Relaxed structures from a DFT study of these cases:
- pseudomorphic Ni on Ag(110)
- Ni (Fm-3m)

They can include metastable forms and reference structures, such as a clean host or a free molecule. Learned potentials proposed many of the starting structures, and made any amorphous part.

Whole layers (Ag11Ni, net moment 1 μB), relaxed in r2SCAN+rVV10 with the first 3 atoms held:
12
Lattice="2.8829 0 0 0 4.077 0 0 0 36.4" pbc="T T F"
Ag 0 0 2
Ag 1.441 2.038 3.441
Ag 0 0 4.883
Ag 1.441 2.039 6.326
Ag 0 0 7.773
Ag 1.441 2.038 9.213
Ag 0 4.076 10.66
Ag 1.441 2.038 12.098
Ag 0 0.004 13.557
Ag 1.441 2.048 14.954
Ag 0 0.003 16.579
Ni 1.441 2.043 17.501

Whole layers (Ag11Ni, net moment 0.4 μB), relaxed in PBEsol with the first 3 atoms held:
12
Lattice="2.8668 0 0 0 4.0542 0 0 0 36.1965" pbc="T T F"
Ag 0 0 1.989
Ag 1.433 2.027 3.422
Ag 0 0 4.856
Ag 1.433 2.027 6.29
Ag 0 0 7.721
Ag 1.433 2.028 9.157
Ag 0 0.001 10.589
Ag 1.433 2.028 12.023
Ag 0 0.001 13.464
Ag 1.433 2.029 14.847
Ag 0 0.002 16.49
Ni 1.433 2.029 17.329

Whole layers (Ag11Ni, net moment 0.4 μB), relaxed in rev-vdW-DF2 with the first 3 atoms held:
12
Lattice="2.9051 0 0 0 4.1085 0 0 0 36.6814" pbc="T T F"
Ag 0 0 2.015
Ag 1.453 2.054 3.468
Ag 0 0 4.921
Ag 1.453 2.054 6.375
Ag 0 0 7.825
Ag 1.453 2.055 9.281
Ag 0 0.001 10.732
Ag 1.453 2.055 12.186
Ag 0 0.001 13.647
Ag 1.453 2.055 15.05
Ag 0 0.001 16.72
Ni 1.453 2.056 17.567

Whole layers (Ag11Ni, net moment 0.5 μB), relaxed in RPBE with the first 3 atoms held:
12
Lattice="2.9775 0 0 0 4.2109 0 0 0 37.5954" pbc="T T F"
Ag 0 0 2.066
Ag 1.489 2.105 3.554
Ag 0 0 5.043
Ag 1.489 2.106 6.535
Ag 0 0 8.02
Ag 1.489 2.106 9.516
Ag 0 0.001 11.001
Ag 1.489 2.106 12.497
Ag 0 0.001 13.987
Ag 1.489 2.106 15.432
Ag 0 0.001 17.18
Ni 1.489 2.106 17.993

Whole layers (Ag11Ni2, net moment 1.7 μB), relaxed in r2SCAN+rVV10 with the first 3 atoms held:
13
Lattice="2.8829 0 0 0 4.077 0 0 0 36.4" pbc="T T F"
Ag 0 0 2
Ag 1.441 2.038 3.441
Ag 0 0 4.883
Ag 1.441 2.038 6.326
Ag 2.882 0 7.773
Ag 1.44 2.038 9.21
Ag 2.881 0 10.661
Ag 1.439 2.038 12.098
Ag 2.88 0 13.535
Ag 1.438 2.038 15.016
Ag 2.879 4.077 16.347
Ni 2.876 2.038 18.048
Ni 1.437 4.076 18.528

Whole layers (Ag11Ni2, net moment 1.8 μB), relaxed in r2SCAN+rVV10 with the first 3 atoms held:
13
Lattice="2.8829 0 0 0 4.077 0 0 0 36.4" pbc="T T F"
Ag 0 0 2
Ag 1.441 2.038 3.441
Ag 0 0 4.883
Ag 1.441 2.039 6.324
Ag 0 0 7.773
Ag 1.441 2.039 9.208
Ag 0 0 10.662
Ag 1.441 2.039 12.092
Ag 0 0 13.542
Ag 1.441 2.039 14.996
Ag 0 0.001 16.373
Ni 0 2.039 18.228
Ni 1.441 0 18.503

Whole layers (Ag11Ni2, net moment 1.3 μB), relaxed in PBEsol with the first 3 atoms held:
13
Lattice="2.8668 0 0 0 4.0542 0 0 0 36.1965" pbc="T T F"
Ag 0 0 1.989
Ag 1.433 2.027 3.422
Ag 0 0 4.856
Ag 1.433 2.027 6.287
Ag 0 0 7.727
Ag 1.433 2.027 9.155
Ag 0 0 10.597
Ag 1.433 2.027 12.028
Ag 0 0 13.453
Ag 1.433 2.027 14.931
Ag 2.866 0 16.243
Ni 2.866 2.027 17.91
Ni 1.433 0 18.382

Whole layers (Ag11Ni2, net moment 1.3 μB), relaxed in rev-vdW-DF2 with the first 3 atoms held:
13
Lattice="2.9051 0 0 0 4.1085 0 0 0 36.6814" pbc="T T F"
Ag 0 0 2.015
Ag 1.453 2.054 3.468
Ag 0 0 4.921
Ag 1.453 2.054 6.373
Ag 0 0 7.833
Ag 1.453 2.054 9.28
Ag 0 0 10.743
Ag 1.453 2.054 12.194
Ag 0 0 13.64
Ag 1.453 2.054 15.137
Ag 0 0 16.469
Ni 0 2.054 18.165
Ni 1.453 0 18.636

Whole layers (Ag11Ni2, net moment 1.4 μB), relaxed in RPBE with the first 3 atoms held:
13
Lattice="2.9775 0 0 0 4.2109 0 0 0 37.5954" pbc="T T F"
Ag 0 0 2.066
Ag 1.489 2.105 3.554
Ag 0 0 5.043
Ag 1.489 2.106 6.532
Ag 0 0 8.029
Ag 1.488 2.106 9.513
Ag 2.977 0 11.014
Ag 1.488 2.106 12.499
Ag 2.977 0 13.985
Ag 1.488 2.106 15.518
Ag 2.977 0 16.881
Ni 2.977 2.106 18.616
Ni 1.488 0 19.076

Whole layers (Ag11Ni2, net moment 1.6 μB), relaxed in r2SCAN+rVV10 with the first 3 atoms held:
13
Lattice="2.8829 0 0 0 4.077 0 0 0 36.4" pbc="T T F"
Ag 0 0 2
Ag 1.441 2.038 3.441
Ag 0 0 4.883
Ag 1.442 2.038 6.326
Ag 0 0 7.774
Ag 1.441 2.038 9.211
Ag 0 0 10.662
Ag 1.442 2.038 12.101
Ag 2.882 0 13.536
Ag 1.438 2.038 15.021
Ag 2.881 0 16.348
Ni 0.329 2.038 17.977
Ni 1.529 0 18.538

Whole layers (Ag11Ni2, net moment 1.6 μB), relaxed in r2SCAN+rVV10 with the first 3 atoms held:
13
Lattice="2.8829 0 0 0 4.077 0 0 0 36.4" pbc="T T F"
Ag 0 0 2
Ag 1.441 2.038 3.441
Ag 0 0 4.883
Ag 1.441 2.038 6.326
Ag 0 0 7.774
Ag 1.441 2.038 9.211
Ag 0 0 10.662
Ag 1.441 2.038 12.101
Ag 0 0 13.535
Ag 1.441 2.038 15.024
Ag 0 0 16.344
Ni 0 2.038 17.978
Ni 1.441 0 18.543

Whole layers (Ag11Ni2, net moment 1.6 μB), relaxed in r2SCAN+rVV10 with the first 3 atoms held:
13
Lattice="2.8829 0 0 0 4.077 0 0 0 36.4" pbc="T T F"
Ag 0 0 2
Ag 1.441 2.038 3.441
Ag 0 0 4.883
Ag 1.441 2.038 6.326
Ag 0 0 7.772
Ag 1.441 2.038 9.21
Ag 0 0 10.657
Ag 1.441 2.038 12.1
Ag 0 0 13.525
Ag 1.441 2.038 15.031
Ag 0 0 16.321
Ni 0 2.038 17.872
Ni 0 0 18.866

Whole layers (Ag11Ni3, net moment 2.1 μB), relaxed in PBEsol with the first 3 atoms held:
14
Lattice="2.8668 0 0 0 4.0542 0 0 0 36.1965" pbc="T T F"
Ag 0 0 1.989
Ag 1.433 2.027 3.422
Ag 0 0 4.856
Ag 1.434 2.027 6.287
Ag 0.001 0 7.721
Ag 1.435 2.027 9.153
Ag 0.002 0 10.585
Ag 1.436 2.027 12.025
Ag 0.003 0 13.434
Ag 1.438 2.027 14.93
Ag 0.005 0 16.225
Ni 2.865 2.027 17.84
Ni 1.435 0 18.439
Ni 1.43 2.027 19.636

Whole layers (Ag11Ni3, net moment 2.1 μB), relaxed in rev-vdW-DF2 with the first 3 atoms held:
14
Lattice="2.9051 0 0 0 4.1085 0 0 0 36.6814" pbc="T T F"
Ag 0 0 2.015
Ag 1.453 2.054 3.468
Ag 0 0 4.921
Ag 1.452 2.054 6.373
Ag 2.905 0 7.828
Ag 1.452 2.054 9.28
Ag 2.905 0 10.733
Ag 1.452 2.054 12.193
Ag 2.904 0 13.624
Ag 1.452 2.054 15.141
Ag 2.904 0 16.455
Ni 2.895 2.054 18.096
Ni 1.448 0 18.692
Ni 1.442 2.054 19.903

Whole layers (Ag11Ni3, net moment 2.2 μB), relaxed in RPBE with the first 3 atoms held:
14
Lattice="2.9775 0 0 0 4.2109 0 0 0 37.5954" pbc="T T F"
Ag 0 0 2.066
Ag 1.489 2.105 3.554
Ag 0 0 5.043
Ag 1.489 2.105 6.532
Ag 0 0 8.024
Ag 1.489 2.105 9.513
Ag 0 0 11.004
Ag 1.488 2.105 12.5
Ag 2.977 0 13.969
Ag 1.488 2.105 15.526
Ag 2.977 0 16.868
Ni 2.977 2.105 18.559
Ni 1.488 0 19.139
Ni 1.488 2.105 20.363

Whole layers (Ag11Ni3, net moment 2.4 μB), relaxed in r2SCAN+rVV10 with the first 3 atoms held:
14
Lattice="2.8829 0 0 0 4.077 0 0 0 36.4" pbc="T T F"
Ag 0 0 2
Ag 1.441 2.038 3.441
Ag 0 0 4.883
Ag 1.441 2.038 6.329
Ag 0 0 7.776
Ag 1.441 2.038 9.219
Ag 0 0 10.667
Ag 1.441 2.038 12.107
Ag 0 0 13.562
Ag 1.441 2.038 14.979
Ag 0 0 16.502
Ni 1.441 2.038 17.593
Ni 1.441 0 18.783
Ni 1.441 2.038 19.861

Whole layers (Ag11Ni3, net moment 2.5 μB), relaxed in r2SCAN+rVV10 with the first 3 atoms held:
14
Lattice="2.8829 0 0 0 4.077 0 0 0 36.4" pbc="T T F"
Ag 0 0 2
Ag 1.441 2.038 3.441
Ag 0 0 4.883
Ag 1.441 2.038 6.324
Ag 0 0 7.771
Ag 1.441 2.038 9.212
Ag 0 0 10.655
Ag 1.441 2.038 12.103
Ag 0 0 13.526
Ag 1.441 2.038 15.025
Ag 0 0 16.342
Ni 0 2.038 18.02
Ni 1.441 0 18.558
Ni 1.441 2.038 19.78

Whole layers (Ag11Ni3, net moment 2.3 μB), relaxed in r2SCAN+rVV10 with the first 3 atoms held:
14
Lattice="2.8829 0 0 0 4.077 0 0 0 36.4" pbc="T T F"
Ag 0 0 2
Ag 1.441 2.038 3.441
Ag 0 0 4.883
Ag 1.44 2.038 6.326
Ag 2.88 0 7.77
Ag 1.437 2.038 9.212
Ag 2.878 0 10.656
Ag 1.435 2.038 12.094
Ag 2.876 0 13.546
Ag 1.434 2.038 14.954
Ag 2.875 0 16.496
Ni 1.434 2.038 17.539
Ni 1.434 0 18.885
Ni 2.875 2.038 19.301

Whole layers (Ag11Ni3, net moment 2.4 μB), relaxed in r2SCAN+rVV10 with the first 3 atoms held:
14
Lattice="2.8829 0 0 0 4.077 0 0 0 36.4" pbc="T T F"
Ag 0 0 2
Ag 1.441 2.038 3.441
Ag 0 0 4.883
Ag 1.441 2.038 6.326
Ag 0 0 7.772
Ag 1.441 2.038 9.214
Ag 0 0 10.655
Ag 1.441 2.038 12.108
Ag 0 0 13.52
Ag 1.441 2.038 15.045
Ag 0 0 16.327
Ni 0 2.038 17.753
Ni 0 0 19.09
Ni 1.441 2.038 19.501

Whole layers (Ag11Ni3, net moment 2.5 μB), relaxed in r2SCAN+rVV10 with the first 3 atoms held:
14
Lattice="2.8829 0 0 0 4.077 0 0 0 36.4" pbc="T T F"
Ag 0 0 2
Ag 1.441 2.038 3.441
Ag 0 0 4.883
Ag 1.441 2.038 6.326
Ag 0 0 7.775
Ag 1.441 2.038 9.215
Ag 0 0 10.661
Ag 1.441 2.038 12.111
Ag 0 0 13.528
Ag 1.441 2.038 15.047
Ag 0 0 16.329
Ni 0 2.038 17.789
Ni 0 0 18.973
Ni 0 2.038 20.034

Whole layers (Ag11Ni3, net moment 2 μB), relaxed in PBEsol with the first 3 atoms held:
14
Lattice="2.8668 0 0 0 4.0542 0 0 0 36.1965" pbc="T T F"
Ag 0 0 1.989
Ag 1.433 2.027 3.422
Ag 0 0 4.856
Ag 1.434 2.027 6.288
Ag 0.001 0 7.722
Ag 1.434 2.027 9.153
Ag 0.001 0 10.589
Ag 1.435 2.027 12.015
Ag 0.002 0 13.464
Ag 1.435 2.027 14.856
Ag 0.002 0 16.401
Ni 1.435 2.027 17.42
Ni 1.435 0 18.759
Ni 0.002 2.027 19.209

Whole layers (Ag11Ni3, net moment 2 μB), relaxed in rev-vdW-DF2 with the first 3 atoms held:
14
Lattice="2.9051 0 0 0 4.1085 0 0 0 36.6814" pbc="T T F"
Ag 0 0 2.015
Ag 1.453 2.054 3.468
Ag 0 0 4.921
Ag 1.453 2.054 6.374
Ag 0.001 0 7.827
Ag 1.454 2.054 9.279
Ag 0.002 0 10.735
Ag 1.455 2.054 12.182
Ag 0.003 0 13.649
Ag 1.455 2.054 15.063
Ag 0.002 0 16.624
Ni 1.455 2.054 17.662
Ni 1.455 0 19.013
Ni 0.002 2.054 19.463

Whole layers (Ag11Ni3, net moment 2.1 μB), relaxed in RPBE with the first 3 atoms held:
14
Lattice="2.9775 0 0 0 4.2109 0 0 0 37.5954" pbc="T T F"
Ag 0 0 2.066
Ag 1.489 2.105 3.554
Ag 0 0 5.043
Ag 1.489 2.105 6.533
Ag 0 0 8.021
Ag 1.488 2.105 9.511
Ag 2.977 0 11
Ag 1.488 2.105 12.486
Ag 2.977 0 13.984
Ag 1.488 2.105 15.438
Ag 2.976 0 17.044
Ni 1.486 2.105 18.095
Ni 1.486 0 19.457
Ni 2.975 2.105 19.901

Whole layers (Ag11Ni, net moment 0.7 μB), relaxed in r2SCAN+rVV10 with the first 3 atoms held:
12
Lattice="2.8829 0 0 0 4.077 0 0 0 36.4" pbc="T T F"
Ag 0 0 2
Ag 1.441 2.038 3.441
Ag 0 0 4.883
Ag 1.441 2.038 6.325
Ag 0 0 7.773
Ag 1.441 2.038 9.212
Ag 0 0 10.662
Ag 1.441 2.038 12.093
Ag 0 0 13.565
Ag 1.441 2.038 14.946
Ni 0 0 16.292
Ag 1.441 2.038 17.581

Whole layers (Ag11Ni), relaxed in PBEsol with the first 3 atoms held:
12
Lattice="2.8668 0 0 0 4.0542 0 0 0 36.1965" pbc="T T F"
Ag 0 0 1.989
Ag 1.433 2.027 3.422
Ag 0 0 4.856
Ag 1.433 2.027 6.287
Ag 0 0 7.723
Ag 1.433 2.027 9.155
Ag 0 0 10.593
Ag 1.433 2.027 12.016
Ag 0 0 13.473
Ag 1.433 2.027 14.839
Ni 0 0 16.175
Ag 1.433 2.027 17.447

Whole layers (Ag11Ni, net moment 0.1 μB), relaxed in rev-vdW-DF2 with the first 3 atoms held:
12
Lattice="2.9051 0 0 0 4.1085 0 0 0 36.6814" pbc="T T F"
Ag 0 0 2.015
Ag 1.453 2.054 3.468
Ag 0 0 4.921
Ag 1.453 2.054 6.373
Ag 0 0 7.83
Ag 1.453 2.054 9.282
Ag 0 0 10.742
Ag 1.453 2.054 12.184
Ag 0 0 13.663
Ag 1.453 2.054 15.047
Ni 0 0 16.392
Ag 1.453 2.054 17.695

Whole layers (Ag11Ni, net moment 0.3 μB), relaxed in RPBE with the first 3 atoms held:
12
Lattice="2.9775 0 0 0 4.2109 0 0 0 37.5954" pbc="T T F"
Ag 0 0 2.066
Ag 1.489 2.105 3.554
Ag 0 0 5.043
Ag 1.489 2.105 6.531
Ag 0 0 8.026
Ag 1.489 2.105 9.514
Ag 0 0 11.011
Ag 1.489 2.105 12.489
Ag 0 0 14.008
Ag 1.489 2.105 15.426
Ni 0 0 16.792
Ag 1.489 2.105 18.129
